Relaxed structures from a DFT study of Si at the coincidence interface of Ru(0001) with N-terminated TiN(111)

They can include metastable forms and reference structures, such as a clean host or a free molecule. Learned potentials proposed many of the starting structures, and made any amorphous part.

A periodic cell (N52Ru96SiTi39), relaxed in r2SCAN with the first 42 atoms held:
188
Lattice="10.8172 0 0 -5.4086 9.368 0 0 0 21.232" pbc="T T T"
Ti 9.142 0.447 17.533
Ti 2.053 4.12 17.533
Ti -0.006 6.266 17.526
Ti 2.904 6.96 17.526
Ti -2.039 8.423 17.533
Ti 0.849 9.133 17.526
Ti 4.146 1.973 17.613
Ti 7.047 2.635 17.568
Ti -0.863 3.334 17.613
Ti 4.995 4.84 17.568
Ti -2.886 5.515 17.568
Ti 5.872 7.684 17.613
Ti 1.249 1.207 17.658
N 6.658 4.33 18.434
N 5.812 1.442 18.498
N 8.687 2.13 18.496
N 3.737 3.673 18.496
N -1.236 5.042 18.498
N 4.58 6.506 18.498
N -3.269 7.188 18.496
N 1.652 5.78 18.646
N -0.401 7.94 18.646
N 2.496 8.638 18.646
N 2.963 0.699 18.653
N 0.832 2.946 18.653
N 5.36 9.345 18.653
Ru 1.287 4.35 20.306
Ru -1.457 8.971 20.306
Ru 3.917 9.037 20.306
Ru 2.669 1.918 20.371
Ru 5.381 1.933 20.412
Ru 8.085 2.048 20.424
Ru -0.076 2.082 20.371
Ru 3.967 4.235 20.424
Ru 6.658 4.33 20.426
Ru -1.445 4.423 20.412
Ru 2.571 6.641 20.393
Ru 5.22 6.634 20.412
Ru -2.897 6.708 20.424
Ru -0.116 6.714 20.393
Ru -4.254 8.991 20.371
Ru 1.291 9.004 20.393
Ru -0.112 0.43 1.191
Ru 2.59 0.411 1.2
Ru 5.288 0.403 1.211
Ru 8.008 0.42 1.202
Ru 3.945 2.741 1.228
Ru -1.442 2.767 1.224
Ru 1.257 2.757 1.197
Ru 6.66 2.761 1.239
Ru -2.815 5.102 1.238
Ru -0.09 5.099 1.212
Ru 2.596 5.093 1.202
Ru 5.304 5.095 1.24
Ru -1.463 7.446 1.202
Ru 1.241 7.443 1.2
Ru -4.179 7.456 1.229
Ru 3.942 7.46 1.21
Ru -0.109 1.969 3.335
Ru 2.592 1.959 3.34
Ru 5.293 1.954 3.328
Ru 8.013 1.963 3.332
Ru -1.453 4.314 3.334
Ru 1.244 4.307 3.322
Ru 3.947 4.302 3.332
Ru 6.656 4.308 3.341
Ru 2.582 6.643 3.313
Ru -2.816 6.652 3.322
Ru -0.117 6.652 3.327
Ru 5.289 6.651 3.332
Ru -4.173 9.004 3.332
Ru -1.466 8.985 3.327
Ru 1.238 8.992 3.32
Ru 3.94 9.012 3.316
Ru 6.628 2.672 5.414
Ru -2.775 5.094 5.446
Ru 5.297 5.077 5.449
Ru -4.126 7.448 5.431
Ru 3.873 7.447 5.415
Ru -0.117 0.391 5.475
Ru 2.59 0.398 5.483
Ru 5.28 0.391 5.506
Ru 7.991 0.386 5.487
Ru -1.466 2.719 5.471
Ru 1.226 2.73 5.474
Ru 3.943 2.719 5.463
Ru -0.114 5.072 5.501
Ru 2.571 5.093 5.465
Ru -1.478 7.409 5.5
Ru 1.226 7.414 5.496
Ru 6.793 4.162 7.438
Ru 5.259 6.801 7.41
Ru 3.916 4.274 7.531
Ru -0.124 1.927 7.596
Ru 2.575 1.95 7.584
Ru 5.286 1.948 7.645
Ru 7.962 1.921 7.626
Ru -1.464 4.272 7.633
Ru 1.241 4.278 7.588
Ru -2.843 6.582 7.633
Ru -0.124 6.619 7.638
Ru 2.581 6.629 7.63
Ru -4.159 8.966 7.599
Ru -1.484 8.961 7.619
Ru 1.219 8.96 7.64
Ru 3.924 8.975 7.601
Si 5.611 5.248 8.906
Ru 1.175 2.73 9.646
Ru 3.834 2.769 9.647
Ru -0.09 0.318 9.66
Ru 7.991 0.28 9.683
Ru 2.603 0.439 9.651
Ru 5.259 0.392 9.716
Ru 9.284 2.598 9.672
Ru -0.152 5.03 9.679
Ru 2.483 5.112 9.675
Ru -4.108 7.368 9.745
Ru -1.448 7.406 9.677
Ru 1.218 7.387 9.705
Ru 3.967 7.385 9.678
Ru 6.569 2.659 9.811
Ru -2.745 4.974 9.851
Ru 4.988 4.906 10.925
N 6.81 4.248 11.429
N -0.385 7.978 11.434
N 5.854 1.459 11.484
N -1.234 5.114 11.478
N 1.66 5.82 11.489
N 2.471 8.689 11.527
N -0.023 0.053 11.646
N 2.929 0.714 11.628
N 8.807 2.207 11.613
N 0.891 2.931 11.63
N 3.747 3.547 11.592
N 4.509 6.648 11.611
N -3.326 7.265 11.594
Ti 7.549 0.999 12.526
Ti -0.369 1.746 12.516
Ti 2.541 2.407 12.547
Ti 0.417 4.612 12.546
Ti -3.761 8.944 12.519
Ti 4.607 0.247 12.567
Ti 5.468 3.047 12.625
Ti 8.369 3.907 12.558
Ti 3.215 5.346 12.635
Ti -1.646 6.804 12.555
Ti 1.235 7.495 12.584
Ti 4.123 8.219 12.581
Ti 6.287 6.122 12.659
N -0.002 6.274 13.832
N 0.839 9.158 13.841
N 9.162 0.508 13.887
N 1.268 1.232 13.899
N 4.186 1.938 13.872
N 7.1 2.657 13.867
N -0.817 3.39 13.871
N 2.066 4.115 13.881
N 5.004 4.83 13.897
N -2.892 5.556 13.85
N 2.894 7.001 13.872
N 5.841 7.728 13.895
N -2.063 8.444 13.864
Ti 6.658 4.346 15.048
Ti -1.223 5.081 15.048
Ti 0.008 0.014 15.088
Ti 2.931 0.74 15.086
Ti 5.827 1.421 15.066
Ti 8.74 2.183 15.061
Ti 0.841 2.909 15.086
Ti 3.754 3.635 15.069
Ti 1.651 5.808 15.06
Ti 4.569 6.511 15.075
Ti -3.295 7.24 15.067
Ti -0.395 7.93 15.054
Ti 2.468 8.662 15.058
N 5.412 3.137 16.232
N 8.335 3.86 16.23
N 6.245 6.032 16.235
N 4.585 0.253 16.269
N 7.502 0.97 16.251
N -0.396 1.696 16.294
N 2.495 2.406 16.297
N 0.417 4.581 16.266
N 3.322 5.299 16.255
N -1.654 6.752 16.255
N 1.249 7.462 16.274
N 4.161 8.186 16.266
N -3.743 8.921 16.298

A slab (N52Ru96SiTi39), relaxed in r2SCAN with the first 42 atoms held:
188
Lattice="10.8172 0 0 -5.4086 9.368 0 0 0 32.32" pbc="T T F"
Ti 9.144 0.447 12.426
Ti 2.055 4.119 12.426
Ti -0.004 6.265 12.419
Ti 2.906 6.959 12.419
Ti -2.037 8.423 12.426
Ti 0.85 9.132 12.419
Ti 4.148 1.972 12.506
Ti 7.049 2.635 12.461
Ti -0.861 3.333 12.506
Ti 4.997 4.84 12.461
Ti -2.885 5.514 12.461
Ti 5.874 7.683 12.506
Ti 1.251 1.207 12.551
N 6.66 4.33 13.327
N 5.814 1.442 13.391
N 8.689 2.129 13.389
N 3.739 3.672 13.389
N -1.234 5.041 13.391
N 4.582 6.506 13.391
N -3.267 7.187 13.389
N 2.965 0.698 13.546
N 0.834 2.946 13.546
N 1.654 5.78 13.539
N -0.399 7.939 13.539
N 2.498 8.637 13.539
N 5.362 9.345 13.546
Ru 1.289 4.349 15.199
Ru -1.455 8.971 15.199
Ru 3.919 9.037 15.199
Ru 2.671 1.917 15.264
Ru 5.382 1.933 15.306
Ru 8.087 2.047 15.318
Ru -0.074 2.081 15.264
Ru 3.969 4.234 15.318
Ru 6.66 4.33 15.319
Ru -1.444 4.422 15.306
Ru 2.573 6.64 15.287
Ru 5.222 6.634 15.306
Ru -2.895 6.707 15.318
Ru -0.114 6.713 15.287
Ru -4.252 8.99 15.264
Ru 1.293 9.004 15.287
Si 1.251 1.207 5.489
N 0.123 0.119 6.413
N 2.758 0.774 6.414
N 0.873 2.728 6.413
N 5.79 1.44 6.485
N 8.749 2.152 6.548
N 3.729 3.609 6.548
N 6.66 4.33 6.49
N -1.22 5.021 6.485
N 1.661 5.75 6.479
N 4.593 6.528 6.485
N -3.316 7.228 6.548
N -0.428 7.949 6.479
N 2.521 8.658 6.479
Ti 4.532 0.251 7.22
Ti 0.439 4.527 7.22
Ti 1.251 7.452 7.233
Ti 4.191 8.211 7.22
Ti 7.452 0.955 7.263
Ti 5.421 3.134 7.272
Ti 8.315 3.855 7.271
Ti 3.341 5.33 7.263
Ti 6.244 6 7.272
Ti -1.631 6.703 7.263
Ti -0.516 1.714 7.485
Ti 2.574 2.484 7.486
Ti -3.713 8.791 7.485
N 0 6.251 8.741
N 2.918 6.969 8.742
N 0.836 9.137 8.742
N 9.172 0.475 8.766
N 4.147 1.916 8.766
N 7.063 2.65 8.776
N -0.811 3.36 8.766
N 2.065 4.082 8.765
N 5.004 4.82 8.776
N -2.905 5.519 8.776
N 5.827 7.713 8.767
N -2.075 8.432 8.766
N 1.251 1.207 8.869
Ti 5.787 1.44 9.909
Ti 6.66 4.33 9.895
Ti -1.219 5.019 9.909
Ti 1.687 5.778 9.889
Ti 4.593 6.53 9.909
Ti -0.417 7.912 9.889
Ti 2.483 8.667 9.889
Ti 0.019 0.011 10.001
Ti 2.903 0.739 10.001
Ti 8.718 2.153 9.954
Ti 0.831 2.872 10.001
Ti 3.745 3.635 9.954
Ti -3.302 7.201 9.954
N 4.587 0.236 11.142
N 7.487 0.954 11.125
N 5.411 3.125 11.111
N 8.328 3.85 11.111
N 0.424 4.581 11.141
N 3.323 5.301 11.126
N 6.241 6.014 11.111
N -1.647 6.734 11.125
N 1.251 7.452 11.124
N 4.151 8.172 11.142
N -0.413 1.691 11.192
N 2.502 2.406 11.191
N -3.745 8.892 11.192
Ru -0.104 0.438 17.336
Ru 2.595 0.419 17.337
Ru 5.296 0.414 17.346
Ru 8.017 0.431 17.336
Ru 1.262 2.766 17.336
Ru -0.084 5.108 17.346
Ru 2.603 5.104 17.336
Ru -1.459 7.457 17.336
Ru 1.251 7.453 17.333
Ru 3.949 7.469 17.347
Ru -1.436 2.776 17.364
Ru 3.952 2.751 17.364
Ru 6.665 2.776 17.374
Ru -2.814 5.113 17.374
Ru 5.31 5.103 17.373
Ru -4.172 7.465 17.364
Ru -0.095 1.993 19.491
Ru 2.605 1.981 19.491
Ru 5.315 1.984 19.484
Ru 8.017 1.994 19.484
Ru -1.452 4.338 19.484
Ru 1.258 4.328 19.472
Ru 3.96 4.323 19.485
Ru 6.661 4.33 19.495
Ru -2.811 6.673 19.485
Ru -0.103 6.673 19.466
Ru 2.606 6.67 19.466
Ru 5.302 6.668 19.484
Ru -4.163 9.016 19.491
Ru -1.457 9.01 19.472
Ru 1.254 9.017 19.466
Ru 3.956 9.021 19.471
Ru -0.102 0.428 21.64
Ru 2.605 0.428 21.64
Ru 5.309 0.425 21.637
Ru 8.013 0.425 21.632
Ru -1.45 2.771 21.634
Ru 1.252 2.772 21.64
Ru 3.955 2.769 21.634
Ru 6.661 2.769 21.639
Ru -2.803 5.114 21.639
Ru -0.098 5.115 21.637
Ru 2.6 5.114 21.632
Ru 5.306 5.113 21.638
Ru -4.158 7.456 21.635
Ru -1.45 7.457 21.633
Ru 1.252 7.455 21.626
Ru 3.953 7.456 21.636
Ru -0.101 1.99 23.771
Ru 2.603 1.99 23.771
Ru 5.307 1.99 23.768
Ru 8.013 1.989 23.768
Ru -1.452 4.332 23.768
Ru 1.251 4.332 23.766
Ru 3.954 4.331 23.768
Ru 6.66 4.332 23.77
Ru -2.805 6.676 23.768
Ru -0.101 6.675 23.767
Ru 2.602 6.674 23.767
Ru 5.307 6.675 23.768
Ru -4.157 9.016 23.771
Ru -1.453 9.016 23.766
Ru 1.252 9.015 23.767
Ru 3.955 9.016 23.766
Ru -0.099 0.429 25.817
Ru 2.604 0.431 25.816
Ru 5.311 0.427 25.814
Ru 8.013 0.428 25.814
Ru -1.451 2.772 25.813
Ru 1.251 2.771 25.816
Ru 3.957 2.77 25.813
Ru 6.661 2.77 25.812
Ru -2.803 5.114 25.812
Ru -0.099 5.117 25.814
Ru 2.603 5.114 25.814
Ru 5.307 5.114 25.812
Ru -4.157 7.456 25.813
Ru -1.451 7.456 25.814
Ru 1.252 7.455 25.811
Ru 3.953 7.454 25.814

A slab (N52Ru95SiTi39), relaxed in r2SCAN with the first 42 atoms held:
187
Lattice="10.8172 0 0 -5.4086 9.368 0 0 0 32.32" pbc="T T F"
Ti 9.144 0.447 12.426
Ti 2.055 4.119 12.426
Ti -0.004 6.265 12.419
Ti 2.906 6.959 12.419
Ti -2.037 8.423 12.426
Ti 0.85 9.132 12.419
Ti 4.148 1.972 12.506
Ti 7.049 2.635 12.461
Ti -0.861 3.333 12.506
Ti 4.997 4.84 12.461
Ti -2.885 5.514 12.461
Ti 5.874 7.683 12.506
Ti 1.251 1.207 12.551
N 6.66 4.33 13.327
N 5.814 1.442 13.391
N 8.689 2.129 13.389
N 3.739 3.672 13.389
N -1.234 5.041 13.391
N 4.582 6.506 13.391
N -3.267 7.187 13.389
N 2.965 0.698 13.546
N 0.834 2.946 13.546
N 1.654 5.78 13.539
N -0.399 7.939 13.539
N 2.498 8.637 13.539
N 5.362 9.345 13.546
Ru 1.289 4.349 15.199
Ru -1.455 8.971 15.199
Ru 3.919 9.037 15.199
Ru 2.671 1.917 15.264
Ru 5.382 1.933 15.306
Ru 8.087 2.047 15.318
Ru -0.074 2.081 15.264
Ru 3.969 4.234 15.318
Ru 6.66 4.33 15.319
Ru -1.444 4.422 15.306
Ru 2.573 6.64 15.287
Ru 5.222 6.634 15.306
Ru -2.895 6.707 15.318
Ru -0.114 6.713 15.287
Ru -4.252 8.99 15.264
Ru 1.293 9.004 15.287
N 0.007 0.008 6.517
N 2.911 0.729 6.517
N 5.825 1.448 6.505
N 8.743 2.166 6.507
N 0.835 2.884 6.517
N 3.744 3.607 6.507
N 6.66 4.33 6.499
N -1.244 5.047 6.505
N 1.667 5.767 6.503
N 4.582 6.494 6.505
N -3.325 7.216 6.507
N -0.416 7.935 6.503
N 2.503 8.655 6.503
Ti 1.251 7.452 7.243
Ti 4.576 0.246 7.26
Ti 7.489 0.969 7.253
Ti -0.414 1.687 7.272
Ti 2.5 2.41 7.272
Ti 5.411 3.131 7.252
Ti 8.323 3.848 7.252
Ti 0.421 4.567 7.26
Ti 3.335 5.292 7.253
Ti 6.246 6.011 7.252
Ti -1.662 6.728 7.253
Ti 4.165 8.177 7.26
Ti -3.74 8.892 7.272
N 9.162 0.487 8.803
N 1.251 1.207 8.825
N 4.157 1.929 8.804
N 7.078 2.651 8.793
N -0.827 3.363 8.804
N 2.081 4.084 8.803
N 4.997 4.807 8.793
N -2.913 5.531 8.794
N 0.001 6.249 8.787
N 2.918 6.972 8.788
N 5.832 7.698 8.804
N -2.081 8.418 8.803
N 0.834 9.137 8.788
Ti 0.009 0.006 9.946
Ti 2.913 0.732 9.946
Ti 5.809 1.436 9.916
Ti 8.737 2.157 9.917
Ti 0.833 2.884 9.945
Ti 3.74 3.618 9.917
Ti 6.66 4.329 9.888
Ti -1.226 5.04 9.915
Ti 1.673 5.784 9.905
Ti 4.579 6.513 9.916
Ti -3.314 7.215 9.917
Ti -0.405 7.922 9.905
Ti 2.486 8.652 9.905
N 4.578 0.24 11.143
N 7.493 0.962 11.126
N 5.407 3.124 11.11
N 8.331 3.847 11.11
N 0.425 4.571 11.142
N 3.327 5.293 11.126
N 6.242 6.018 11.11
N -1.657 6.735 11.126
N 1.251 7.452 11.138
N 4.159 8.178 11.142
N -0.403 1.688 11.176
N 2.495 2.4 11.175
N -3.746 8.902 11.176
Ru 2.597 0.419 17.335
Ru 5.297 0.414 17.347
Ru 8.018 0.433 17.335
Ru 1.263 2.767 17.334
Ru -0.084 5.109 17.347
Ru 2.603 5.104 17.337
Ru -1.458 7.456 17.336
Ru 1.25 7.453 17.333
Ru 3.951 7.468 17.346
Ru -0.102 0.437 17.351
Ru 3.951 2.75 17.367
Ru -1.437 2.777 17.364
Ru 6.666 2.774 17.374
Ru -2.813 5.112 17.373
Ru 5.31 5.104 17.375
Ru -4.173 7.464 17.363
Ru -0.096 1.993 19.488
Ru 2.606 1.98 19.5
Ru 5.315 1.984 19.486
Ru 8.017 1.994 19.494
Ru -1.453 4.34 19.483
Ru 1.259 4.33 19.472
Ru 3.96 4.323 19.487
Ru 6.66 4.329 19.497
Ru -2.81 6.67 19.484
Ru -0.102 6.672 19.47
Ru 2.605 6.668 19.466
Ru 5.301 6.668 19.493
Ru -4.161 9.015 19.487
Ru -1.455 9.009 19.472
Ru 1.253 9.016 19.466
Ru 3.955 9.02 19.469
Ru -0.102 0.427 21.642
Ru 2.611 0.43 21.631
Ru 5.309 0.423 21.636
Ru 8.008 0.428 21.622
Ru -1.456 2.774 21.625
Ru 1.257 2.774 21.63
Ru 3.951 2.765 21.639
Ru 6.665 2.765 21.643
Ru -2.802 5.116 21.638
Ru -0.099 5.111 21.646
Ru 2.597 5.115 21.632
Ru 5.306 5.117 21.643
Ru -4.157 7.45 21.625
Ru 3.952 7.448 21.628
Ru -1.452 7.457 21.642
Ru 1.254 7.455 21.634
Ru -0.102 1.984 23.734
Ru -4.16 9.018 23.734
Ru 3.958 9.016 23.729
Ru 2.602 1.988 23.774
Ru 5.306 1.99 23.77
Ru 8.014 1.989 23.773
Ru -1.457 4.329 23.779
Ru 1.254 4.328 23.776
Ru 3.956 4.33 23.77
Ru 6.658 4.33 23.771
Ru -2.81 6.672 23.779
Ru -0.101 6.674 23.771
Ru 2.605 6.671 23.777
Ru 5.307 6.674 23.772
Ru -1.454 9.018 23.776
Ru 1.252 9.018 23.777
Si -0.101 0.428 25.796
Ru 2.614 0.422 25.826
Ru 5.31 0.431 25.814
Ru 8.004 0.418 25.822
Ru -1.449 2.782 25.824
Ru 1.249 2.781 25.825
Ru 3.958 2.77 25.819
Ru 6.656 2.771 25.816
Ru -2.809 5.11 25.814
Ru -0.099 5.113 25.817
Ru 2.607 5.11 25.814
Ru 5.306 5.109 25.817
Ru -4.149 7.451 25.823
Ru -1.455 7.456 25.817
Ru 1.254 7.454 25.817
Ru 3.941 7.451 25.823

A slab (N52Ru96SiTi39), relaxed in r2SCAN with the first 42 atoms held:
188
Lattice="10.8172 0 0 -5.4086 9.368 0 0 0 32.32" pbc="T T F"
Ti 9.144 0.447 12.426
Ti 2.055 4.119 12.426
Ti -0.004 6.265 12.419
Ti 2.906 6.959 12.419
Ti -2.037 8.423 12.426
Ti 0.85 9.132 12.419
Ti 4.148 1.972 12.506
Ti 7.049 2.635 12.461
Ti -0.861 3.333 12.506
Ti 4.997 4.84 12.461
Ti -2.885 5.514 12.461
Ti 5.874 7.683 12.506
Ti 1.251 1.207 12.551
N 6.66 4.33 13.327
N 5.814 1.442 13.391
N 8.689 2.129 13.389
N 3.739 3.672 13.389
N -1.234 5.041 13.391
N 4.582 6.506 13.391
N -3.267 7.187 13.389
N 2.965 0.698 13.546
N 0.834 2.946 13.546
N 1.654 5.78 13.539
N -0.399 7.939 13.539
N 2.498 8.637 13.539
N 5.362 9.345 13.546
Ru 1.289 4.349 15.199
Ru -1.455 8.971 15.199
Ru 3.919 9.037 15.199
Ru 2.671 1.917 15.264
Ru 5.382 1.933 15.306
Ru 8.087 2.047 15.318
Ru -0.074 2.081 15.264
Ru 3.969 4.234 15.318
Ru 6.66 4.33 15.319
Ru -1.444 4.422 15.306
Ru 2.573 6.64 15.287
Ru 5.222 6.634 15.306
Ru -2.895 6.707 15.318
Ru -0.114 6.713 15.287
Ru -4.252 8.99 15.264
Ru 1.293 9.004 15.287
Si 4.993 4.81 5.471
N 3.861 3.722 6.406
N 6.498 4.377 6.404
N 4.615 6.334 6.405
N 2.918 0.763 6.495
N 5.831 1.46 6.546
N 8.729 2.182 6.485
N 0.85 2.887 6.494
N -1.283 5.039 6.485
N 1.669 5.755 6.541
N -3.343 7.218 6.549
N -0.42 7.935 6.489
N 2.524 8.63 6.479
N 5.405 9.361 6.495
Ti 2.526 2.446 7.226
Ti 8.271 3.857 7.209
Ti 4.176 8.137 7.221
Ti 4.57 0.233 7.277
Ti 7.517 0.945 7.264
Ti -0.418 1.689 7.261
Ti 0.382 4.554 7.271
Ti -1.654 6.733 7.271
Ti 1.239 7.461 7.261
Ti -3.74 8.933 7.284
Ti 5.433 3.026 7.472
Ti 3.227 5.32 7.468
Ti 6.313 6.092 7.471
N 2.931 6.97 8.749
N 9.156 0.487 8.756
N 1.251 1.205 8.781
N 4.151 1.946 8.766
N 7.078 2.666 8.758
N -0.826 3.366 8.761
N 2.091 4.076 8.765
N 4.997 4.808 8.845
N -2.925 5.518 8.759
N -0.014 6.25 8.766
N 5.815 7.693 8.766
N -2.074 8.431 8.784
N 0.839 9.123 8.767
Ti 0.019 -0.001 9.933
Ti 2.929 0.75 9.94
Ti 5.823 1.413 9.947
Ti 8.729 2.148 9.901
Ti 0.831 2.894 9.93
Ti 6.652 4.336 9.948
Ti -1.248 5.047 9.908
Ti 1.649 5.786 9.943
Ti -0.403 7.921 9.912
Ti 2.493 8.627 9.903
Ti 3.741 3.622 9.971
Ti 4.573 6.503 9.967
Ti -3.306 7.244 9.953
N 4.58 0.24 11.147
N 7.498 0.96 11.123
N 5.409 3.116 11.123
N 8.335 3.842 11.107
N 0.417 4.567 11.14
N 3.32 5.295 11.143
N 6.249 6.023 11.124
N -1.655 6.737 11.129
N 1.246 7.455 11.146
N 4.161 8.186 11.144
N -0.405 1.69 11.16
N 2.487 2.397 11.176
N -3.749 8.909 11.176
Ru -0.104 0.438 17.337
Ru 2.595 0.418 17.337
Ru 5.295 0.414 17.346
Ru 8.017 0.43 17.335
Ru 1.262 2.766 17.336
Ru -0.084 5.107 17.347
Ru 2.603 5.104 17.336
Ru -1.459 7.456 17.336
Ru 1.251 7.453 17.334
Ru 3.95 7.469 17.347
Ru -1.435 2.776 17.364
Ru 3.952 2.75 17.364
Ru 6.665 2.775 17.373
Ru -2.813 5.112 17.373
Ru 5.31 5.104 17.373
Ru -4.172 7.465 17.364
Ru -0.095 1.992 19.491
Ru 2.606 1.981 19.491
Ru 5.316 1.984 19.484
Ru 8.017 1.994 19.484
Ru -1.452 4.338 19.485
Ru 1.258 4.327 19.472
Ru 3.96 4.323 19.484
Ru 6.661 4.33 19.495
Ru -2.811 6.672 19.485
Ru -0.103 6.672 19.466
Ru 2.606 6.669 19.466
Ru 5.302 6.668 19.484
Ru -4.163 9.016 19.491
Ru -1.457 9.01 19.472
Ru 1.254 9.016 19.466
Ru 3.956 9.02 19.471
Ru -0.101 0.427 21.64
Ru 2.606 0.427 21.64
Ru 5.309 0.425 21.637
Ru 8.013 0.425 21.632
Ru -1.45 2.77 21.634
Ru 1.252 2.772 21.64
Ru 3.955 2.768 21.634
Ru 6.662 2.768 21.639
Ru -2.803 5.114 21.639
Ru -0.097 5.114 21.637
Ru 2.601 5.113 21.632
Ru 5.307 5.112 21.638
Ru -4.157 7.456 21.634
Ru -1.449 7.456 21.633
Ru 1.252 7.454 21.626
Ru 3.954 7.455 21.636
Ru -0.1 1.989 23.771
Ru 2.603 1.989 23.771
Ru 5.308 1.989 23.768
Ru 8.014 1.988 23.768
Ru -1.452 4.331 23.768
Ru 1.252 4.331 23.766
Ru 3.955 4.33 23.768
Ru 6.66 4.332 23.77
Ru -2.804 6.675 23.768
Ru -0.1 6.674 23.767
Ru 2.603 6.673 23.767
Ru 5.308 6.674 23.769
Ru -4.157 9.015 23.771
Ru -1.452 9.015 23.766
Ru 1.253 9.014 23.767
Ru 3.956 9.015 23.766
Ru -0.098 0.428 25.817
Ru 2.605 0.429 25.816
Ru 5.312 0.426 25.814
Ru 8.014 0.427 25.814
Ru -1.45 2.771 25.813
Ru 1.252 2.77 25.816
Ru 3.957 2.769 25.813
Ru 6.662 2.769 25.812
Ru -2.802 5.113 25.812
Ru -0.098 5.116 25.814
Ru 2.604 5.113 25.814
Ru 5.308 5.112 25.812
Ru -4.157 7.455 25.813
Ru -1.45 7.455 25.814
Ru 1.253 7.454 25.811
Ru 3.954 7.453 25.814
